Relaxed structures: F-43m CdSe(110) on I-42d AgGaS2(101)

4 cells of CdSe(110) on 3 of AgGaS2(101), with [1-11] along [1-3-1]; the film is strained by −0.5% and −3.5% in the plane and +2.4% along its normal. The learned potential PET-MAD placed the film on the substrate, for up to three pairs of terminations. DFT then relaxed up to 6 Å on each side of the interface, with the rest of the substrate held and the rest of the film rigid, and the same atoms of each slab alone.

The interface (30 Ag, 44 Cd, 30 Ga, 60 S and 44 Se atoms), relaxed in r2SCAN+rVV10:
208
Lattice="8.6019 5.9002 0 -8.6019 5.9002 0 0 0 61.44" pbc="T T F"
S -4.865 5.686 6.835
S 0.87 5.686 6.835
S 6.604 5.686 6.835
Ag -3.048 4.28 7.295
Ag 2.686 4.28 7.295
Ag -0.181 10.181 7.295
Ag -0.281 1.109 8.079
Ag -3.148 7.009 8.079
Ag 2.586 7.009 8.079
S -1.318 3.369 8.609
S 4.417 3.369 8.609
S 1.549 9.27 8.609
Ga -5.654 5.209 8.873
Ga 0.08 5.209 8.873
Ga 5.815 5.209 8.873
S -6.923 6.991 9.6
S -1.188 6.991 9.6
S 4.547 6.991 9.6
Ga -2.871 2.936 10.253
Ga 2.863 2.936 10.253
Ga -0.004 8.836 10.253
S -4.309 4.65 10.67
S 1.426 4.65 10.67
S -1.441 10.55 10.67
Ag 0.019 0.664 11.474
Ag -2.848 6.564 11.474
Ag 2.886 6.564 11.474
S -1.651 2.476 12.117
S -4.518 8.376 12.117
S 1.216 8.376 12.117
Ag -5.735 4.3 12.743
Ag 0 4.3 12.743
Ag 5.735 4.3 12.743
S -7.168 6.229 13.56
S -1.434 6.229 13.56
S 4.301 6.229 13.56
Ga -2.867 2.046 13.996
Ga 2.867 2.046 13.996
Ga 0 7.947 13.996
S -4.084 3.87 14.623
S 1.651 3.87 14.623
S -1.216 9.77 14.623
Ga -2.867 5.693 15.249
Ga 2.867 5.693 15.249
Ga 0 11.593 15.249
S -1.434 1.511 15.686
S -4.301 7.411 15.686
S 1.434 7.411 15.686
Ag 0 3.44 16.502
Ag -2.867 9.34 16.502
Ag 2.867 9.34 16.502
S -7.386 5.263 17.129
S -1.651 5.263 17.129
S 4.084 5.263 17.129
Ag -5.735 7.087 17.755
Ag 0 7.087 17.755
Ag 5.735 7.087 17.755
S -4.301 3.115 18.572
S 1.434 3.115 18.572
S -1.434 9.015 18.572
Ga -2.867 4.833 19.008
Ga 2.867 4.833 19.008
Ga 0 10.733 19.008
S -4.084 6.657 19.635
S 1.651 6.657 19.635
S 7.386 6.657 19.635
Ga 0 2.58 20.261
Ga -2.867 8.48 20.261
Ga 2.867 8.48 20.261
S -1.434 4.298 20.698
S 4.301 4.298 20.698
S 1.434 10.198 20.698
Ag -5.735 6.227 21.514
Ag 0 6.227 21.514
Ag 5.735 6.227 21.514
S 1.216 2.15 22.141
S -1.651 8.05 22.141
S 4.084 8.05 22.141
Ag -2.867 3.973 22.767
Ag 2.867 3.973 22.767
Ag 0 9.873 22.767
S -4.301 5.902 23.584
S 1.434 5.902 23.584
S 7.168 5.902 23.584
Ga 0 1.72 24.02
Ga -2.867 7.62 24.02
Ga 2.867 7.62 24.02
S -1.217 3.543 24.647
S 4.518 3.543 24.647
S 1.651 9.443 24.647
Ga -5.735 5.367 25.273
Ga 0 5.367 25.273
Ga 5.735 5.367 25.273
S 1.477 1.224 25.689
S -1.395 7.131 25.694
S 4.269 7.051 25.745
Ag -2.934 3.118 26.468
Ag 2.963 3.097 26.616
Ag 0.245 8.903 26.715
S 7.007 4.834 27.095
S 1.286 4.983 27.109
S -4.592 4.888 27.174
Ag -3.099 6.859 27.554
Ag -0.012 0.79 27.684
Ag 2.885 6.811 27.912
S -1.326 2.84 28.41
S -4.242 8.804 28.731
Ga -0.027 4.651 28.927
S 1.434 8.637 28.935
Ga 5.851 4.659 29.033
Ga -5.717 4.515 29.139
S -1.404 6.383 29.425
S -6.97 6.39 29.589
S 4.648 6.429 29.731
Ga -2.68 2.406 30.141
Ga 2.801 2.425 30.311
Ga -0.327 8.155 30.395
S -4.095 4.112 30.687
S 1.318 4.102 30.666
S -1.381 10.123 30.788
Cd -8.039 5.94 31.893
Cd -2.996 6.054 31.975
Se -1.381 1.869 32.175
Se -5.279 7.369 32.42
Se 2.921 7.591 32.405
Cd 5.087 6.216 32.571
Se -0.734 7.227 32.639
Cd 1.386 5.602 32.771
Se 0.982 10.75 34.298
Se -3.336 4.73 34.417
Se 5.356 4.534 34.536
Cd -0.99 9.057 34.529
Cd 3.099 9.113 34.468
Cd 3.317 2.899 34.62
Cd -1.338 3.104 34.579
Se 1.04 4.201 34.878
Se -1.223 1.6 36.742
Cd -7.641 6.042 36.703
Cd -3.2 5.974 36.713
Cd 5.215 6.011 36.731
Se -1.107 7.572 36.717
Se 3.136 7.623 36.685
Cd 1.038 6.057 36.753
Se -5.398 7.412 36.83
Cd -1.151 3.073 38.94
Cd 3.15 3.073 38.94
Se -3.301 4.584 38.94
Se 1 4.584 38.94
Se 5.301 4.584 38.94
Cd -1.151 8.973 38.94
Cd 3.15 8.973 38.94
Se 1 10.484 38.94
Se -1.151 1.634 41.151
Cd -7.603 6.023 41.151
Cd -3.302 6.023 41.151
Cd 0.999 6.023 41.151
Cd 5.3 6.023 41.151
Se -5.452 7.534 41.151
Se -1.151 7.534 41.151
Se 3.15 7.534 41.151
Cd -1.151 3.073 43.362
Cd 3.15 3.073 43.362
Se -3.301 4.584 43.362
Se 1 4.584 43.362
Se 5.301 4.584 43.362
Cd -1.151 8.973 43.362
Cd 3.15 8.973 43.362
Se 1 10.484 43.362
Se -1.151 1.634 45.574
Cd -7.603 6.023 45.574
Cd -3.302 6.023 45.574
Cd 0.999 6.023 45.574
Cd 5.3 6.023 45.574
Se -5.452 7.534 45.574
Se -1.151 7.534 45.574
Se 3.15 7.534 45.574
Cd -1.151 3.073 47.785
Cd 3.15 3.073 47.785
Se -3.301 4.584 47.785
Se 1 4.584 47.785
Se 5.301 4.584 47.785
Cd -1.151 8.973 47.785
Cd 3.15 8.973 47.785
Se 1 10.484 47.785
Cd -7.598 6.069 49.94
Cd -3.297 6.069 49.94
Cd 1.004 6.069 49.94
Cd 5.305 6.069 49.94
Se -1.148 1.684 50.035
Se -5.449 7.584 50.035
Se -1.148 7.584 50.035
Se 3.153 7.584 50.035
Se -3.301 4.591 52.131
Se 1 4.591 52.131
Se 5.301 4.591 52.131
Se 1 10.491 52.131
Cd -1.15 3.075 52.325
Cd 3.151 3.075 52.325
Cd -1.15 8.976 52.325
Cd 3.151 8.976 52.325
Cd -7.6 6.497 53.873
Cd -3.299 6.497 53.873
Cd 1.001 6.497 53.873
Cd 5.303 6.497 53.873
Se -1.148 1.806 54.613
Se -5.449 7.707 54.613
Se -1.148 7.707 54.613
Se 3.153 7.707 54.613

The strained slab of F-43m CdSe(110) alone (44 Cd and 44 Se atoms), relaxed in r2SCAN+rVV10:
88
Lattice="8.6019 5.9002 0 -8.6019 5.9002 0 0 0 35.84" pbc="T T F"
Se -1.148 1.805 6.669
Se -5.449 7.705 6.669
Se -1.148 7.705 6.669
Se 3.153 7.705 6.669
Cd -7.6 6.496 7.41
Cd -3.299 6.496 7.41
Cd 1.002 6.496 7.41
Cd 5.303 6.496 7.41
Cd -1.15 3.074 8.958
Cd 3.151 3.074 8.958
Cd -1.15 8.974 8.958
Cd 3.151 8.974 8.958
Se -3.3 4.589 9.152
Se 1 4.589 9.152
Se 5.301 4.589 9.152
Se 1 10.489 9.152
Se -1.147 1.683 11.249
Se -5.448 7.583 11.249
Se -1.147 7.583 11.249
Se 3.154 7.583 11.249
Cd -7.598 6.068 11.342
Cd -3.297 6.068 11.342
Cd 1.004 6.068 11.342
Cd 5.305 6.068 11.342
Cd -1.151 3.072 13.498
Cd 3.15 3.072 13.498
Se -3.301 4.583 13.497
Se 1 4.583 13.497
Se 5.301 4.583 13.497
Cd -1.151 8.972 13.498
Cd 3.15 8.972 13.498
Se 1 10.484 13.497
Se -1.151 1.633 15.709
Cd -7.603 6.022 15.709
Cd -3.301 6.022 15.709
Cd 0.999 6.022 15.709
Cd 5.3 6.022 15.709
Se -5.452 7.534 15.709
Se -1.151 7.534 15.709
Se 3.15 7.534 15.709
Cd -1.151 3.072 17.92
Cd 3.15 3.072 17.92
Se -3.301 4.583 17.92
Se 1 4.583 17.92
Se 5.301 4.583 17.92
Cd -1.151 8.972 17.92
Cd 3.15 8.972 17.92
Se 1 10.484 17.92
Se -1.151 1.633 20.131
Cd -7.603 6.022 20.131
Cd -3.301 6.022 20.131
Cd 0.999 6.022 20.131
Cd 5.3 6.022 20.131
Se -5.452 7.534 20.131
Se -1.151 7.534 20.131
Se 3.15 7.534 20.131
Cd -1.151 3.072 22.343
Cd 3.15 3.072 22.343
Se -3.301 4.583 22.342
Se 1 4.583 22.342
Se 5.301 4.583 22.342
Cd -1.151 8.972 22.343
Cd 3.15 8.972 22.343
Se 1 10.484 22.342
Cd -7.598 6.068 24.497
Cd -3.297 6.068 24.497
Cd 1.004 6.068 24.497
Cd 5.305 6.068 24.497
Se -1.147 1.683 24.592
Se -5.449 7.583 24.592
Se -1.147 7.583 24.592
Se 3.154 7.583 24.592
Se -3.3 4.59 26.688
Se 1.001 4.59 26.688
Se 5.301 4.59 26.688
Se 1.001 10.49 26.688
Cd -1.15 3.075 26.883
Cd 3.151 3.075 26.883
Cd -1.15 8.975 26.883
Cd 3.151 8.975 26.883
Cd -7.6 6.496 28.43
Cd -3.299 6.496 28.43
Cd 1.002 6.496 28.43
Cd 5.303 6.496 28.43
Se -1.148 1.806 29.171
Se -5.449 7.706 29.171
Se -1.148 7.706 29.171
Se 3.153 7.706 29.171

The interface (30 Ag, 44 Cd, 30 Ga, 60 S and 44 Se atoms), relaxed in r2SCAN+rVV10:
208
Lattice="8.6019 5.9002 0 -8.6019 5.9002 0 0 0 61.44" pbc="T T F"
S -1.351 3.413 6.729
S 4.384 3.413 6.729
S 1.516 9.313 6.729
S 1.589 1.16 7.524
S -1.278 7.06 7.524
S 4.456 7.06 7.524
Ga -6.075 5.062 7.74
Ga -0.341 5.062 7.74
Ga 5.394 5.062 7.74
Ga -2.862 2.864 8.294
Ga 2.873 2.864 8.294
Ga 0.006 8.764 8.294
S -4.18 4.713 8.855
S 1.555 4.713 8.855
S -1.312 10.613 8.855
Ag 0.126 0.816 9.564
Ag -2.741 6.716 9.564
Ag 2.994 6.716 9.564
S -1.677 2.475 10.234
S -4.544 8.375 10.234
S 1.191 8.375 10.234
Ag -5.741 4.291 10.827
Ag -0.007 4.291 10.827
Ag 5.728 4.291 10.827
S -7.168 6.229 11.681
S -1.434 6.229 11.681
S 4.301 6.229 11.681
Ga -2.867 2.046 12.118
Ga 2.867 2.046 12.118
Ga 0 7.947 12.118
S -4.084 3.87 12.745
S 1.651 3.87 12.745
S -1.216 9.77 12.745
Ga -2.867 5.693 13.371
Ga 2.867 5.693 13.371
Ga 0 11.593 13.371
S -1.434 1.511 13.808
S -4.301 7.411 13.808
S 1.434 7.411 13.808
Ag 0 3.44 14.624
Ag -2.867 9.34 14.624
Ag 2.867 9.34 14.624
S -7.386 5.263 15.251
S -1.651 5.263 15.251
S 4.084 5.263 15.251
Ag -5.735 7.087 15.877
Ag 0 7.087 15.877
Ag 5.735 7.087 15.877
S -4.301 3.115 16.693
S 1.434 3.115 16.693
S -1.434 9.015 16.693
Ga -2.867 4.833 17.13
Ga 2.867 4.833 17.13
Ga 0 10.733 17.13
S -4.084 6.657 17.756
S 1.651 6.657 17.756
S 7.386 6.657 17.756
Ga 0 2.58 18.383
Ga -2.867 8.48 18.383
Ga 2.867 8.48 18.383
S -1.434 4.298 18.82
S 4.301 4.298 18.82
S 1.434 10.198 18.82
Ag -5.735 6.227 19.636
Ag 0 6.227 19.636
Ag 5.735 6.227 19.636
S 1.216 2.15 20.263
S -1.651 8.05 20.263
S 4.084 8.05 20.263
Ag -2.867 3.973 20.889
Ag 2.867 3.973 20.889
Ag 0 9.873 20.889
S -4.301 5.902 21.705
S 1.434 5.902 21.705
S 7.168 5.902 21.705
Ga 0 1.72 22.142
Ga -2.867 7.62 22.142
Ga 2.867 7.62 22.142
S -1.217 3.543 22.768
S 4.518 3.543 22.768
S 1.651 9.443 22.768
Ga -5.735 5.367 23.395
Ga 0 5.367 23.395
Ga 5.735 5.367 23.395
S 1.434 1.184 23.832
S -1.434 7.085 23.832
S 4.301 7.085 23.832
Ag -2.867 3.113 24.648
Ag 2.867 3.113 24.648
Ag 0 9.014 24.648
S -4.518 4.937 25.274
S 1.216 4.937 25.274
S 6.951 4.937 25.274
Ag 0.042 0.827 25.925
Ag 2.879 6.76 25.922
Ag -2.73 6.668 25.991
S -1.399 2.779 26.664
S -4.261 8.606 26.691
S 1.38 8.66 26.71
Ga -5.725 4.43 27.129
Ga 5.761 4.434 27.14
Ga 0.032 4.472 27.162
S -6.908 6.283 27.802
S 4.559 6.278 27.757
S -1.186 6.244 27.987
Ga -2.845 2.24 28.348
Ga 2.928 2.22 28.415
Ga 0.062 8.098 28.504
S -4.314 3.916 28.813
S 1.563 4.014 28.786
S -1.463 9.797 28.89
Ag -8.518 5.848 29.604
Ag -3.07 5.986 29.641
Ag 3.016 5.948 29.711
S -1.589 1.808 30.144
S 1.452 7.883 30.252
S -4.676 7.76 30.412
Ag -0.231 3.774 30.532
Ag 5.234 4.023 30.509
Ag 2.28 10.179 30.709
Se 4.224 5.547 32.333
Se 0.173 11.364 32.316
Se -4.236 4.871 32.382
Cd -6.132 6.804 32.365
Cd 6.468 6.915 32.465
Se -0.121 5.244 32.57
Cd 1.886 6.865 32.554
Cd -2.339 6.549 32.825
Cd 4.273 4.058 34.51
Cd 0.123 9.931 34.498
Se 2.266 2.375 34.568
Se -2.127 8.462 34.554
Se -2.1 2.31 34.735
Cd 0.056 3.788 34.727
Se 2.156 8.293 34.71
Cd -4.245 3.829 34.766
Se 4.32 5.326 36.831
Cd -6.388 6.882 36.816
Cd -2.096 6.973 36.767
Se 0.087 11.223 36.821
Se -4.216 5.396 36.867
Se -0.006 5.353 36.852
Cd 2.161 6.818 36.885
Cd 6.508 6.769 36.917
Se -2.102 2.403 39.05
Se 2.199 2.403 39.05
Cd -4.253 3.915 39.05
Cd 0.048 3.915 39.05
Cd 4.349 3.915 39.05
Se -2.102 8.303 39.05
Se 2.199 8.303 39.05
Cd 0.048 9.815 39.05
Se -4.253 5.353 41.261
Se 0.049 5.353 41.261
Se 4.349 5.353 41.261
Cd -6.403 6.865 41.261
Cd -2.102 6.865 41.261
Cd 2.199 6.865 41.261
Cd 6.5 6.865 41.261
Se 0.049 11.253 41.261
Se -2.102 2.403 43.472
Se 2.199 2.403 43.472
Cd -4.253 3.915 43.472
Cd 0.048 3.915 43.472
Cd 4.349 3.915 43.472
Se -2.102 8.303 43.472
Se 2.199 8.303 43.472
Cd 0.048 9.815 43.472
Se -4.253 5.353 45.683
Se 0.049 5.353 45.683
Se 4.349 5.353 45.683
Cd -6.403 6.865 45.684
Cd -2.102 6.865 45.684
Cd 2.199 6.865 45.684
Cd 6.5 6.865 45.684
Se 0.049 11.253 45.683
Se -2.102 2.403 47.895
Se 2.199 2.403 47.895
Cd -4.253 3.915 47.895
Cd 0.048 3.915 47.895
Cd 4.349 3.915 47.895
Se -2.102 8.303 47.895
Se 2.199 8.303 47.895
Cd 0.048 9.815 47.895
Cd -6.399 6.818 50.05
Cd -2.098 6.818 50.05
Cd 2.203 6.818 50.05
Cd 6.504 6.818 50.05
Se -4.249 5.303 50.145
Se 0.052 5.303 50.145
Se 4.353 5.303 50.145
Se 0.052 11.204 50.145
Se -2.101 2.397 52.24
Se 2.2 2.397 52.24
Se -2.101 8.297 52.24
Se 2.2 8.297 52.24
Cd -4.252 3.912 52.435
Cd 0.049 3.912 52.435
Cd 4.35 3.912 52.435
Cd 0.049 9.812 52.435
Cd -6.401 6.39 53.982
Cd -2.1 6.39 53.982
Cd 2.201 6.39 53.982
Cd 6.502 6.39 53.982
Se -4.25 5.181 54.723
Se 0.051 5.181 54.723
Se 4.352 5.181 54.723
Se 0.051 11.081 54.723
